Relaxed crystal structures

KTi2S4 (P21/m), relaxed in r2SCAN:
{"group": "P2_1/m", "cell": {"a": 6.018, "b": 6.97, "c": 7.985, "beta": 104.56}, "sites": [["K", "2e", 0.1907, 0.25, 0.5054], ["Ti", "2e", 0.0154, 0.25, -0.0027], ["Ti", "2b", 0.5, 0, 0], ["S", "2e", 0.3999, 0.25, 0.1836], ["S", "2e", 0.6118, 0.25, 0.8219], ["S", "4f", 0.8962, 0.0016, 0.1834]]}

HgTi2S4 (P2/m), relaxed in r2SCAN:
{"group": "P2/m", "cell": {"a": 5.86, "b": 6.858, "c": 8.852, "beta": 87.36}, "sites": [["Hg", "2m", 0.2487, 0, 0.5069], ["Ti", "1a", 0, 0, 0], ["Ti", "1b", 0, 0.5, 0], ["Ti", "2j", 0.5, 0.252, 0], ["S", "2m", 0.3231, 0, 0.1582], ["S", "2n", 0.3227, 0.5, 0.1606], ["S", "4o", 0.823, 0.2498, 0.1609]]}

Ti9(SH)S17 (P3m1), relaxed in r2SCAN:
{"group": "P3m1", "cell": {"a": 10.308, "c": 6.001}, "sites": [["H", "1a", 0, 0, 0.4504], ["S", "1a", 0, 0, 0.2254], ["S", "1b", "1/3", "2/3", 0.2435], ["S", "1c", "2/3", "1/3", 0.237], ["S", "6e", 0.3334, 0.0002, 0.24], ["Ti", "3d", 0.1193, 0.8807, -0.0021], ["Ti", "3d", 0.445, 0.555, 0.0137], ["Ti", "3d", 0.7768, 0.2232, 0.0006], ["S", "3d", 0.2246, 0.7754, 0.7693], ["S", "3d", 0.5551, 0.4449, 0.7705], ["S", "3d", 0.8899, 0.1101, 0.7771]]}

CoTi2Te4 (P2/c), relaxed in r2SCAN:
{"group": "P2/c", "cell": {"a": 6.313, "b": 7.777, "c": 6.772, "beta": 89.99}, "sites": [["Co", "2e", 0, 0.1331, 0.25], ["Ti", "2f", 0.5, 0.129, 0.25], ["Ti", "2f", 0.5, 0.624, 0.25], ["Te", "4g", 0.2354, 0.125, 0.586], ["Te", "4g", 0.239, 0.6218, 0.5808]]}

NiTi2Te4 (P2/c), relaxed in r2SCAN:
{"group": "P2/c", "cell": {"a": 6.343, "b": 7.698, "c": 6.706, "beta": 89.9}, "sites": [["Ni", "2e", 0, 0.1356, 0.25], ["Ti", "2f", 0.5, 0.1251, 0.25], ["Ti", "2f", 0.5, 0.6316, 0.25], ["Te", "4g", 0.2318, 0.1249, 0.5843], ["Te", "4g", 0.2401, 0.6218, 0.5827]]}

NiTi2Te4 (P21/m), relaxed in r2SCAN:
{"group": "P2_1/m", "cell": {"a": 13.52, "b": 3.89, "c": 6.494, "beta": 90.31}, "sites": [["Ni", "2e", 0.0404, 0.25, 0.6464], ["Ti", "2e", 0.8775, 0.25, 0.0329], ["Ti", "2e", 0.3793, 0.25, -0.0011], ["Te", "2e", 0.0589, 0.25, 0.2522], ["Te", "2e", 0.5382, 0.25, 0.2583], ["Te", "2e", 0.7093, 0.25, 0.7633], ["Te", "2e", 0.217, 0.25, 0.7273]]}

NiTi2S4 (P2/m), relaxed in r2SCAN:
{"group": "P2/m", "cell": {"a": 5.895, "b": 13.567, "c": 5.709, "beta": 89.78}, "sites": [["Ni", "1a", 0, 0, 0], ["Ni", "1b", 0, 0.5, 0], ["Ni", "2j", 0.5, 0.1348, 0], ["Ti", "1c", 0, 0, 0.5], ["Ti", "1f", 0, 0.5, 0.5], ["Ti", "2k", 0, 0.2485, 0.5], ["Ti", "2l", 0.5, 0.1245, 0.5], ["Ti", "2l", 0.5, 0.3749, 0.5], ["S", "2m", 0.3339, 0, 0.2347], ["S", "2n", 0.3321, 0.5, 0.2477], ["S", "4o", 0.3351, 0.2493, 0.2497], ["S", "4o", 0.8336, 0.1247, 0.2412], ["S", "4o", 0.8348, 0.3753, 0.2475]]}

CoTi2S4 (P-3m1), relaxed in r2SCAN:
{"group": "P-3m1", "cell": {"a": 6.993, "c": 5.761}, "sites": [["Co", "2d", "1/3", "2/3", 0.3621], ["Ti", "1a", 0, 0, 0], ["Ti", "3e", 0.5, 0, 0], ["S", "2d", "1/3", "2/3", 0.7531], ["S", "6i", 0.1629, 0.8371, 0.2433]]}

Ti2Cu4Pb (Cmcm), relaxed in r2SCAN:
{"group": "Cmcm", "cell": {"a": 4.376, "b": 24.083, "c": 4.377}, "sites": [["Pb", "4c", 0, 0.2829, 0.25], ["Ti", "4c", 0, 0.4146, 0.25], ["Ti", "4c", 0, 0.0862, 0.25], ["Cu", "4c", 0, 0.8569, 0.25], ["Cu", "4c", 0, 0.6431, 0.25], ["Cu", "4c", 0, 0.9745, 0.25], ["Cu", "4c", 0, 0.5259, 0.25]]}

HfTi2Hg4 (I4/mmm), relaxed in r2SCAN:
{"group": "I4/mmm", "cell": {"a": 3.08, "c": 29.049}, "sites": [["Hf", "2a", 0, 0, 0], ["Ti", "4e", 0, 0, 0.1424], ["Hg", "4e", 0, 0, 0.4262], ["Hg", "4e", 0, 0, 0.2897]]}

HfTi2Hg4 (I4mm), relaxed in r2SCAN:
{"group": "I4mm", "cell": {"a": 3.074, "c": 29.098}, "sites": [["Hf", "2a", 0, 0, 0], ["Ti", "2a", 0, 0, 0.1425], ["Ti", "2a", 0, 0, 0.2805], ["Hg", "2a", 0, 0, 0.5735], ["Hg", "2a", 0, 0, 0.7116], ["Hg", "2a", 0, 0, 0.8482], ["Hg", "2a", 0, 0, 0.427]]}
